Relaxed structures from a DFT study of these cases:
- an O vacancy near the interface of amorphous Al2O3 on amorphous InGaZn4O7
- an O vacancy with added H near the interface of amorphous Al2O3 on amorphous InGaZn4O7

They can include metastable forms and reference structures, such as a clean host or a free molecule. Learned potentials proposed many of the starting structures, and made any amorphous part.

A periodic cell (Al52Ga11HIn11O154Zn44, charge +2, net moment 1 μB), relaxed in r2SCAN:
273
Lattice="11 0 0 0 11 0 0 0 25.5228" pbc="T T T"
Zn 3.465 4.308 0.031
Zn 0.542 1.34 0.228
O 5.406 3.782 0.165
O 8.57 7.755 0.199
Al 10.668 4.524 0.316
Zn 2.194 6.944 0.377
Zn 5.077 8.591 0.424
Ga 6.574 0.474 0.503
Zn 10.486 7.796 0.646
O 6.982 9.71 0.564
In 7.567 5.801 0.719
O 3.184 8.812 0.772
Zn 8.56 2.282 1.408
O 2.968 5.559 1.397
O 5.994 7.182 1.46
O 3.859 1.867 1.631
O 10.386 1.544 1.799
O 6.801 1.351 2.094
O 7.716 3.956 2.061
O 10.863 4.407 2.098
O 0.882 7.531 2.141
In 7.734 8.433 2.144
In 5.648 3.185 2.275
Zn 4.426 6.48 2.384
O 8.67 6.552 2.537
Zn 1.358 5.612 2.601
Zn 2.37 8.864 2.632
Zn 10.678 10.864 2.714
Ga 3.035 0.952 3.021
O 9.556 9.309 2.954
O 1.656 10.661 2.968
Zn 0.312 2.738 3.185
O 4.842 4.862 3.339
In 8.934 4.786 3.638
Zn 10.536 7.685 3.613
O 3.791 7.89 3.623
O 6.965 9.603 3.651
Zn 6.307 0.623 3.845
O 2.146 2.4 3.823
O 4.384 10.971 3.784
O 5.45 2.493 4.382
Zn 5.257 8.971 4.41
O 1.95 5.452 4.47
Ga 8.669 10.033 4.598
O 10.303 0.182 4.735
O 10.198 3.358 4.718
In 3.419 3.821 4.711
Zn 5.748 5.761 4.823
O 0.975 8.428 4.894
O 9.953 6.327 5.024
Zn 1.097 10.396 5.017
Zn 2.626 7.274 5.106
O 7.688 0.467 5.33
O 7.568 5.012 5.275
O 6.394 7.404 5.53
Zn 4.294 0.56 5.661
In 0.373 4.833 5.78
O 8.964 8.691 5.83
Zn 9.455 1.582 5.875
Ga 8.179 6.891 5.873
O 4.67 4.675 6.111
O 2.434 0.223 6.156
In 6.462 3.266 6.157
O 5.057 9.775 6.184
In 10.816 8.044 6.645
O 1.852 3.561 6.685
O 3.29 7.71 6.865
Zn 6.642 10.826 6.862
O 5.405 1.49 7.011
Zn 1.513 1.64 6.986
O 8.245 2.48 7.127
Zn 5.333 8.127 7.165
O 0.633 6.214 7.436
Zn 2.87 9.616 7.357
O 10.738 1.397 7.628
O 8.769 6.917 7.712
O 0.899 9.374 7.751
Zn 4.702 5.135 7.992
O 6.29 4.056 8.233
Zn 2.354 6.878 8.316
O 6.787 9.74 8.436
Zn 4.262 1.231 8.547
Zn 9.792 2.87 8.469
Ga 2.017 3.836 8.536
O 5.62 6.8 8.512
Zn 7.053 2.311 8.688
Zn 7.34 5.686 8.696
Zn 0.128 10.814 8.751
Zn 10.365 5.791 8.917
O 3.882 10.34 8.897
O 2.59 2.122 8.967
In 8.333 8.554 9.038
O 8.88 4.546 9.184
O 3.139 5.141 9.163
O 0.431 3.993 9.439
O 9.551 10.095 9.768
O 5.76 1.468 9.87
O 2.485 7.685 10.037
Zn 5.696 10.276 10.046
O 8.672 2.081 10.106
O 7.573 7.089 10.347
O 10.599 7.144 10.328
Zn 5.562 7.328 10.37
O 1.142 10.921 10.469
In 2.913 9.664 10.647
Ga 8.571 0.363 10.764
Ga 8.482 3.815 10.845
In 2.193 1.712 11.016
Zn 3.506 5.195 11.198
Ga 1.185 7.256 11.215
Ga 5.533 2.529 11.32
O 4.802 8.865 11.265
Zn 0.422 4.368 11.372
O 7.118 10.497 11.36
O 6.772 3.909 11.453
O 3.847 3.278 11.614
Zn 9.049 6.898 11.556
Zn 10.737 9.832 11.578
O 3.664 0.413 11.694
O 9.592 4.934 11.816
O 5.023 6.165 11.915
O 1.663 5.692 12.139
O 0.728 2.626 12.23
O 9.657 0.319 12.274
O 1.357 8.851 12.286
O 9.284 8.608 12.536
Zn 6.557 5.405 12.758
Zn 4.621 7.841 12.985
Zn 7.624 9.613 12.966
O 5.804 1.709 13.091
Ga 10.224 1.811 13.062
Al 4.292 0.614 13.312
O 8.724 2.883 13.365
Zn 4.331 3.383 13.702
Zn 9.419 4.731 13.773
O 8.155 6.232 13.826
O 3.032 7.26 13.918
Al 1.812 8.478 13.968
Al 1.77 5.835 14.116
Zn 9.854 7.77 14.115
O 6.265 8.249 14.08
O 3.307 1.736 14.155
Ga 7.122 2.526 14.186
Zn 1.658 2.691 14.194
O 4.328 10.095 14.17
O 6.201 4.194 14.329
O 2.879 4.437 14.332
O 0.601 7.289 14.425
O 0.185 4.584 14.453
O 0.082 1.549 14.619
O 7.173 10.532 14.649
H 3.053 10.079 14.872
Al 7.415 7.339 15.037
Al 5.683 9.684 15.192
O 2.098 9.77 15.171
O 8.813 8.213 15.748
O 7.703 1.918 15.894
Al 7.743 0.187 16.131
Al 5.947 4.798 16.067
Al 10.551 1.334 16.232
O 4.76 3.262 16.198
Al 3.196 4.309 16.17
Al 0.319 4.391 16.213
O 1.722 5.704 16.169
O 9.533 10.875 16.226
O 1.763 3.176 16.283
O 4.377 5.709 16.264
O 6.827 6.422 16.368
O 5.444 0.23 16.537
O 5.943 8.812 16.737
O 7.558 4.25 16.871
O 0.41 8.659 16.91
Al 9.716 9.222 16.866
Al 1.67 9.984 16.905
O 10.318 3.018 16.957
O 10.341 5.837 17.036
O 0.92 0.624 17.146
Al 4.918 1.8 17.141
Al 0.848 6.915 17.132
Al 7.857 2.665 17.556
Al 8.626 5.491 17.583
Al 1.815 2.1 17.651
Al 3.578 6.145 17.787
Al 6.364 7.453 17.907
O 7.555 10.825 17.853
O 3.396 1.512 18.015
Al 5.903 10.159 18.025
O 3.152 4.468 18.118
O 2.892 9.872 18.08
O 6.222 2.393 18.276
O 2.173 7.065 18.349
O 9.03 1.777 18.641
O 9.453 9.371 18.613
O 5.009 6.562 18.683
O 7.777 6.602 18.683
O 1.128 2.881 19.038
Al 10.287 3.066 19.026
O 9.058 4.405 19.008
Al 3.358 0.114 19.179
Al 8.841 0.055 19.18
O 6.042 8.782 19.165
O 5.105 0.122 19.393
Al 5.718 3.042 19.809
Al 2.524 4.102 19.769
Al 9.888 8.319 19.945
O 1.072 5.342 19.966
O 6.462 4.618 20.106
O 0.651 8.449 20.064
O 3.96 2.997 20.243
Al 8.181 5.503 20.19
Al 1.917 7.036 20.226
O 10.534 0.281 20.317
Al 5.219 5.843 20.278
O 9.531 6.729 20.487
O 2.316 0.021 20.632
Al 5.035 8.544 20.59
O 7.761 10.927 20.561
O 3.55 5.499 20.651
Al 0.805 10.077 20.693
Al 6.094 0.285 20.944
O 10.396 3.111 20.876
O 3.281 8.224 20.876
O 5.994 2.034 21.223
O 5.863 7.108 21.289
Al 0.392 4.52 21.361
O 9.284 9.043 21.435
Al 10.64 1.536 21.65
O 5.281 9.882 21.671
Al 4.383 2.544 21.93
O 2.014 3.851 21.882
O 8.245 5.54 22.032
O 1.744 6.65 22.074
Al 8.989 7.29 22.17
Al 8.441 10.466 22.186
Al 2.317 0.235 22.505
Al 3.199 5.31 22.496
O 0.792 10.022 22.49
O 3.928 1.023 22.635
O 9.196 1.152 22.551
O 1.086 1.606 22.738
Al 2.919 8.008 22.71
O 4.664 4.056 22.826
O 10.656 4.86 22.934
O 6.817 0.241 22.975
O 4.149 6.779 23.146
O 7.615 7.864 23.09
Al 5.94 7.178 23.166
O 10.387 7.506 23.267
O 7.47 3.357 23.417
Al 8.841 4.594 23.371
O 3.195 9.776 23.417
Al 5.039 10.444 23.393
Al 7.827 1.633 23.551
Al 10.622 9.237 23.642
Al 1.591 3.233 23.653
Al 0.749 6.347 23.65
O 8.982 9.905 23.843
O 2.187 5.037 24.017
Al 5.97 4.185 24.059
O 5.693 8.81 24.116
O 1.881 7.836 24.204
O 6.478 5.836 24.283
O 2.999 2.687 24.594
Al 7.705 8.864 24.577
O 4.993 0.379 25.028
O 0.359 3.117 24.999
Al 2.105 9.529 25.026
O 9.037 4.698 25.139
O 7.96 1.427 25.266
O 0.29 9.454 25.28
O 2.125 0.308 25.379
O 0.31 6.111 25.42
Al 3.571 1.335 25.5

A periodic cell (Al52Ga11HIn11O154Zn44, charge +2, net moment 1 μB), relaxed in r2SCAN:
273
Lattice="11 0 0 0 11 0 0 0 25.5228" pbc="T T T"
Zn 3.471 4.337 0.041
O 5.414 3.783 0.147
Zn 0.56 1.369 0.195
O 8.585 7.761 0.195
Al 10.658 4.568 0.335
Zn 2.202 6.956 0.382
Zn 5.088 8.625 0.42
Ga 6.621 0.491 0.504
Zn 10.509 7.853 0.575
O 7.031 9.731 0.561
In 7.576 5.826 0.705
O 3.192 8.832 0.786
Zn 8.589 2.316 1.393
O 2.97 5.58 1.415
O 6.001 7.207 1.454
O 3.869 1.889 1.62
O 10.414 1.575 1.794
O 7.731 3.986 2.05
O 6.836 1.378 2.093
O 10.847 4.456 2.122
O 0.878 7.569 2.128
In 7.747 8.455 2.138
In 5.663 3.2 2.257
Zn 4.437 6.508 2.383
Zn 1.354 5.657 2.614
O 8.672 6.584 2.558
Zn 2.374 8.88 2.639
Zn 10.681 10.899 2.711
Ga 3.042 0.975 3
O 9.561 9.344 2.957
O 1.661 10.685 2.962
Zn 0.322 2.772 3.183
O 4.862 4.882 3.328
In 8.947 4.811 3.636
Zn 10.532 7.706 3.596
O 3.79 7.9 3.64
O 6.965 9.617 3.65
Zn 6.315 0.638 3.828
O 2.156 2.422 3.818
O 4.389 10.992 3.771
O 5.456 2.509 4.372
Zn 5.257 8.99 4.405
O 1.949 5.477 4.483
Ga 8.675 10.053 4.595
O 10.309 0.209 4.74
O 10.21 3.385 4.727
In 3.428 3.852 4.685
Zn 5.761 5.785 4.815
O 0.985 8.446 4.895
O 9.968 6.357 5.04
Zn 1.104 10.415 5.005
Zn 2.638 7.292 5.138
O 7.684 0.48 5.328
O 7.578 5.038 5.273
O 6.398 7.427 5.535
Zn 4.29 0.593 5.637
In 0.373 4.865 5.804
O 8.971 8.715 5.831
Zn 9.456 1.604 5.869
Ga 8.186 6.918 5.874
In 6.466 3.284 6.142
O 4.674 4.692 6.097
O 2.433 0.245 6.155
O 5.011 9.787 6.181
In 10.819 8.055 6.642
O 1.843 3.587 6.699
Zn 6.625 10.825 6.839
O 3.29 7.696 6.914
O 5.405 1.5 7.002
Zn 1.504 1.666 6.969
O 8.245 2.501 7.114
Zn 5.351 8.144 7.173
Zn 2.898 9.627 7.328
O 0.617 6.239 7.492
O 10.744 1.412 7.643
O 8.773 6.941 7.716
O 0.93 9.356 7.768
Zn 4.699 5.156 7.976
O 6.289 4.067 8.222
Zn 2.315 6.939 8.391
O 6.76 9.692 8.387
Zn 4.243 1.242 8.522
Zn 9.787 2.894 8.453
Ga 2.01 3.86 8.545
O 5.646 6.796 8.504
Zn 7.029 2.313 8.671
Zn 7.364 5.688 8.657
Zn 0.134 10.804 8.732
O 3.889 10.342 8.9
O 2.579 2.133 8.965
Zn 10.409 5.84 9.038
In 8.328 8.556 9.045
O 8.904 4.575 9.176
O 3.141 5.166 9.162
O 0.451 4.033 9.482
O 9.546 10.107 9.724
O 5.732 1.454 9.847
Zn 5.693 10.267 9.989
O 8.649 2.08 10.055
O 2.444 7.704 10.148
O 7.596 7.092 10.364
Zn 5.595 7.311 10.355
O 10.638 7.162 10.524
O 1.15 10.87 10.479
Ga 8.571 0.361 10.722
In 2.953 9.661 10.656
Ga 8.467 3.804 10.812
In 2.175 1.702 10.998
Zn 3.489 5.139 11.164
Ga 5.494 2.453 11.336
O 4.835 8.828 11.287
O 7.101 10.505 11.306
Zn 0.439 4.417 11.421
Ga 1.215 7.367 11.436
O 6.764 3.812 11.461
O 3.82 3.236 11.636
Zn 10.791 9.897 11.615
O 3.653 0.401 11.696
Zn 9.009 6.881 11.651
O 9.581 4.881 11.805
O 5.022 6.083 11.857
O 9.652 0.368 12.216
O 0.731 2.63 12.191
O 1.695 5.734 12.214
O 9.225 8.72 12.488
O 1.479 8.961 12.592
Zn 6.538 5.31 12.733
Zn 4.654 7.672 12.939
Zn 7.476 9.598 12.921
Ga 10.208 1.854 13.025
O 5.742 1.624 13.108
Al 4.211 0.528 13.338
O 8.698 2.87 13.414
Zn 4.286 3.31 13.749
O 8.1 6.205 13.677
Zn 9.407 4.743 13.771
O 3.071 7.259 14.048
Zn 10.026 8.162 14.018
Al 1.825 5.859 14.106
O 6.206 8.177 14.1
O 4.068 9.894 14.113
O 3.256 1.654 14.192
Ga 7.077 2.478 14.162
Zn 1.629 2.674 14.166
Al 2.464 8.871 14.177
O 6.155 4.135 14.325
O 0.194 4.44 14.358
O 2.874 4.43 14.351
O 0.097 1.426 14.522
O 0.511 7.211 14.54
O 6.963 10.481 14.615
Al 7.466 7.277 14.958
Al 5.515 9.581 15.209
O 8.848 8.204 15.671
O 7.57 1.815 15.86
O 2.152 9.402 15.933
Al 7.715 0.088 16.041
Al 10.557 1.201 16.138
Al 0.223 4.177 16.124
Al 5.873 4.73 16.055
H 1.898 10.354 16.058
O 9.476 10.775 16.109
O 4.669 3.22 16.189
Al 3.111 4.296 16.201
O 1.567 5.623 16.202
O 4.347 5.697 16.222
Al 0.237 6.762 16.226
O 1.731 3.108 16.259
O 6.925 6.335 16.32
O 5.231 0.096 16.538
O 9.985 5.574 16.566
O 5.871 8.729 16.742
O 10.223 2.859 16.866
Al 9.663 9.195 16.914
O 7.353 4.107 16.955
O 0.846 0.57 17.068
Al 4.81 1.73 17.097
O 0.16 8.253 17.14
Al 7.729 2.504 17.533
Al 8.443 5.401 17.466
Al 1.698 1.97 17.598
Al 1.767 8.829 17.709
Al 3.642 6.163 17.77
O 7.515 10.802 17.782
Al 6.391 7.413 17.904
O 3.317 1.476 18.003
Al 5.877 10.126 18.021
O 3.119 4.526 18.093
O 6.105 2.252 18.274
O 2.52 7.369 18.353
O 5.118 6.428 18.639
O 7.803 6.586 18.639
O 9.432 9.418 18.646
O 8.926 1.788 18.687
O 2.17 10.089 18.805
O 9.123 4.45 18.928
O 1.092 2.902 18.956
Al 10.245 3.038 18.993
Al 8.864 0.068 19.199
O 6.012 8.742 19.154
Al 3.305 0.318 19.348
O 5.036 0.039 19.398
Al 2.51 4.101 19.717
Al 5.696 3.017 19.789
O 1.126 5.382 19.942
O 0.712 8.422 20.04
Al 9.962 8.365 19.965
O 6.5 4.564 20.094
Al 8.257 5.511 20.135
O 3.929 2.978 20.218
O 10.611 0.283 20.258
Al 5.275 5.812 20.278
Al 1.99 7.034 20.256
Al 1.078 10.159 20.446
O 9.543 6.775 20.461
O 7.745 10.901 20.542
O 3.581 5.522 20.627
Al 5.049 8.553 20.621
O 2.392 0.35 20.845
O 10.422 3.102 20.846
Al 6.089 0.269 20.942
O 3.297 8.275 20.914
O 5.936 2.003 21.204
Al 0.416 4.519 21.324
O 5.879 7.104 21.284
O 9.315 9.061 21.452
Al 10.687 1.509 21.625
O 5.292 9.891 21.701
Al 4.338 2.538 21.939
O 2.034 3.853 21.871
O 8.288 5.535 21.993
O 1.782 6.658 22.077
Al 9.004 7.296 22.148
Al 8.447 10.47 22.178
O 0.861 10.032 22.386
O 9.206 1.15 22.496
Al 3.217 5.326 22.486
Al 2.288 0.288 22.64
Al 2.936 8.037 22.732
O 3.947 1.066 22.795
O 1.032 1.65 22.843
O 4.673 4.064 22.803
O 10.692 4.847 22.916
O 6.836 0.257 22.978
O 4.17 6.796 23.146
O 7.636 7.858 23.085
Al 5.958 7.186 23.169
O 10.414 7.509 23.237
Al 8.867 4.599 23.348
O 7.491 3.362 23.396
Al 5.051 10.475 23.422
Al 7.863 1.64 23.536
Al 10.659 9.265 23.522
O 3.225 9.78 23.46
Al 0.771 6.357 23.642
Al 1.561 3.283 23.674
O 9.007 9.915 23.826
Al 5.984 4.184 24.038
O 2.198 5.063 24.01
O 5.729 8.824 24.125
O 1.901 7.837 24.213
O 6.49 5.835 24.272
O 2.971 2.735 24.629
Al 7.736 8.877 24.565
O 0.356 3.167 25.044
Al 2.121 9.537 25.025
O 5.024 0.374 25.078
O 9.043 4.729 25.121
O 0.303 9.488 25.198
O 2.146 0.332 25.328
O 8.001 1.449 25.256
O 0.317 6.137 25.415
Al 3.598 1.366 25.472

A periodic cell (Al52Ga11HIn11O154Zn44, charge +2, net moment 1 μB), relaxed in r2SCAN:
273
Lattice="11 0 0 0 11 0 0 0 25.5228" pbc="T T T"
Al 3.608 1.358 -0.002
Zn 3.498 4.346 0.051
Zn 0.56 1.347 0.213
O 5.444 3.802 0.165
O 8.588 7.754 0.192
Al 10.662 4.565 0.347
Zn 2.224 6.95 0.384
Zn 5.096 8.626 0.419
Ga 6.642 0.492 0.514
Zn 10.521 7.863 0.538
O 7.045 9.732 0.566
In 7.582 5.824 0.695
O 3.205 8.819 0.802
Zn 8.611 2.309 1.412
O 2.982 5.577 1.431
O 6.019 7.197 1.453
O 3.899 1.878 1.668
O 10.423 1.559 1.83
O 6.86 1.371 2.114
O 7.744 3.983 2.064
O 10.842 4.456 2.138
O 0.878 7.572 2.11
In 7.757 8.456 2.13
In 5.675 3.184 2.267
Zn 4.455 6.502 2.378
Zn 1.351 5.667 2.592
O 8.705 6.596 2.572
Zn 2.363 8.88 2.653
Zn 10.725 10.891 2.781
Ga 3.047 0.95 3.038
O 9.555 9.356 2.956
O 1.676 10.672 3.017
Zn 0.336 2.767 3.176
O 4.876 4.871 3.327
In 8.948 4.811 3.641
Zn 10.497 7.682 3.557
O 3.803 7.891 3.627
O 6.958 9.583 3.659
Zn 6.328 0.602 3.83
O 2.163 2.423 3.82
O 4.413 10.973 3.785
O 5.446 2.491 4.395
Zn 5.251 8.973 4.434
O 1.954 5.456 4.455
Ga 8.668 10.024 4.599
O 10.21 3.371 4.718
In 3.436 3.844 4.668
O 10.305 0.173 4.781
Zn 5.742 5.778 4.827
O 0.957 8.384 4.846
O 9.963 6.311 5.051
Zn 2.626 7.283 5.091
Zn 1.057 10.339 5.192
O 7.677 0.441 5.344
O 7.566 5.026 5.269
Zn 4.347 0.6 5.646
O 6.373 7.403 5.573
In 0.383 4.84 5.764
O 8.953 8.655 5.796
Zn 9.452 1.59 5.874
Ga 8.153 6.884 5.903
O 2.491 0.285 6.141
O 4.659 4.677 6.096
In 6.463 3.269 6.152
O 5.024 9.779 6.206
In 10.786 7.983 6.604
O 1.845 3.606 6.68
O 3.3 7.708 6.844
Zn 6.651 10.783 6.886
O 5.446 1.473 7.044
Zn 1.549 1.68 6.959
O 8.227 2.483 7.106
Zn 5.387 8.153 7.233
Zn 2.931 9.627 7.316
O 0.605 6.196 7.443
O 0.855 9.522 7.441
O 10.751 1.501 7.568
O 8.75 6.919 7.734
Zn 4.7 5.133 7.977
O 6.274 4.05 8.208
Zn 2.37 6.831 8.253
O 6.761 9.601 8.41
Zn 4.259 1.194 8.549
Zn 9.748 2.89 8.465
Ga 1.993 3.849 8.536
O 5.619 6.773 8.552
Zn 0.105 10.856 8.596
Zn 7.002 2.312 8.688
Zn 7.326 5.668 8.747
O 2.61 2.142 8.915
O 3.88 10.308 8.911
Zn 10.325 5.78 8.966
O 3.143 5.134 9.143
O 8.85 4.521 9.194
In 8.337 8.491 9.172
O 0.435 4.032 9.462
O 9.527 10.151 9.621
O 5.739 1.405 9.895
O 2.366 7.703 9.916
O 8.596 2.081 10.047
Zn 5.666 10.199 10.041
O 10.448 7.181 10.311
O 1.154 10.97 10.266
Zn 5.559 7.29 10.416
O 7.559 7.044 10.459
In 2.855 9.621 10.647
Ga 8.513 0.364 10.683
Ga 8.456 3.792 10.884
In 2.177 1.7 10.958
Ga 1.083 7.286 11.131
Zn 3.451 5.155 11.175
Ga 5.486 2.483 11.335
O 4.741 8.816 11.28
Zn 10.749 9.954 11.335
O 7.165 10.336 11.281
O 6.701 3.885 11.385
Zn 0.435 4.381 11.44
O 3.796 3.236 11.593
O 3.563 0.351 11.736
O 9.603 4.907 11.788
Zn 9.016 6.935 11.805
O 4.932 6.126 11.942
O 9.636 0.364 12.145
O 0.706 2.584 12.137
O 1.689 5.779 12.102
O 1.246 8.88 12.085
O 9.391 8.695 12.619
Zn 6.489 5.339 12.728
Ga 10.176 1.843 13.017
Zn 4.644 7.775 12.999
Zn 7.783 9.685 12.994
O 5.735 1.621 13.084
O 8.611 2.839 13.234
Al 4.19 0.592 13.34
O 8.049 6.16 13.628
Zn 4.245 3.389 13.742
Zn 10.995 8.784 13.695
Zn 9.388 4.769 13.76
Al 1.845 6.038 14.052
O 2.973 7.504 14.084
O 6.262 8.203 14.13
O 3.23 1.747 14.156
Ga 7.07 2.477 14.161
Zn 1.551 2.678 14.153
O 0.266 6.968 14.243
O 4.162 10.011 14.225
O 0.043 4.133 14.345
O 6.128 4.127 14.308
O 2.852 4.571 14.281
O 0.056 1.331 14.488
Al 2.627 9.113 14.636
O 7.106 10.521 14.627
Al 7.596 7.298 14.928
Al 5.665 9.617 15.195
O 8.975 8.066 15.769
O 7.643 1.875 15.867
Al 5.859 4.781 16.034
Al 10.972 6.833 15.976
Al 7.732 0.147 16.113
Al 10.603 1.172 16.136
Al 0.196 4.202 16.099
Al 3.064 4.398 16.134
O 1.43 5.706 16.063
O 1.747 3.168 16.22
O 4.642 3.292 16.183
O 4.322 5.777 16.187
O 9.486 10.79 16.195
O 6.933 6.367 16.287
O 2.444 9.484 16.37
O 5.371 0.193 16.523
O 9.907 5.515 16.487
H 2.004 10.399 16.5
O 5.926 8.793 16.754
O 10.305 2.823 16.93
Al 9.714 9.174 16.901
O 0.959 0.581 17.005
O 7.31 4.138 16.964
O 0.228 8.24 17.048
Al 4.84 1.797 17.086
Al 8.409 5.432 17.434
Al 1.737 2.022 17.549
Al 7.75 2.559 17.563
Al 3.681 6.188 17.776
Al 6.42 7.445 17.886
Al 1.715 8.742 17.933
O 7.531 10.837 17.85
O 3.347 1.494 17.979
O 3.084 4.577 18.039
Al 5.887 10.163 18.032
O 6.118 2.292 18.286
O 2.573 7.322 18.477
O 5.173 6.406 18.617
O 7.815 6.604 18.639
O 9.479 9.425 18.644
O 8.927 1.809 18.725
O 9.128 4.452 18.903
O 2.144 10.125 18.895
O 1.144 2.901 18.953
Al 10.277 3.042 18.968
Al 8.87 0.073 19.2
O 5.983 8.755 19.155
O 5.029 0.061 19.404
Al 3.298 0.37 19.354
Al 2.515 4.103 19.652
Al 5.714 3.037 19.807
O 1.149 5.345 19.986
O 0.747 8.413 19.96
Al 9.986 8.38 19.966
O 6.521 4.578 20.124
Al 8.285 5.516 20.119
O 3.937 3.011 20.2
O 10.626 0.283 20.278
Al 5.297 5.831 20.275
Al 2.05 6.981 20.291
O 9.547 6.797 20.459
Al 1.107 10.18 20.462
O 3.595 5.541 20.633
Al 5.043 8.578 20.635
O 7.755 10.887 20.562
O 10.461 3.089 20.84
Al 6.093 0.28 20.93
O 2.404 0.425 20.872
O 3.3 8.29 20.96
O 5.918 2.006 21.217
O 5.879 7.125 21.29
Al 0.467 4.467 21.359
O 9.385 9.075 21.484
Al 10.701 1.505 21.636
O 5.294 9.918 21.714
Al 4.304 2.552 21.935
O 2.082 3.817 21.943
O 8.326 5.53 21.993
O 1.8 6.644 22.104
Al 9.025 7.289 22.148
Al 8.46 10.473 22.189
O 0.904 10.007 22.372
O 9.217 1.154 22.509
Al 3.239 5.319 22.511
Al 2.307 0.297 22.651
O 3.953 1.088 22.833
O 4.683 4.063 22.819
Al 2.95 8.043 22.759
O 1.026 1.63 22.896
O 10.723 4.815 22.941
O 6.849 0.262 23.011
O 7.651 7.867 23.071
O 4.184 6.798 23.171
Al 5.971 7.193 23.166
Al 8.889 4.591 23.349
O 10.428 7.491 23.251
O 7.508 3.362 23.405
Al 5.067 10.5 23.435
Al 10.667 9.259 23.489
O 3.238 9.795 23.495
Al 7.879 1.64 23.551
Al 1.576 3.271 23.719
Al 0.788 6.345 23.657
O 9.02 9.914 23.836
Al 6.001 4.183 24.039
O 2.222 5.066 24.05
O 5.749 8.829 24.131
O 1.911 7.837 24.231
O 6.51 5.837 24.265
Al 7.742 8.879 24.56
O 2.976 2.728 24.688
Al 2.131 9.54 25.044
O 5.037 0.377 25.109
O 0.364 3.155 25.085
O 9.05 4.725 25.129
O 0.31 9.498 25.173
O 8.019 1.458 25.275
O 2.16 0.321 25.413
O 0.325 6.129 25.428
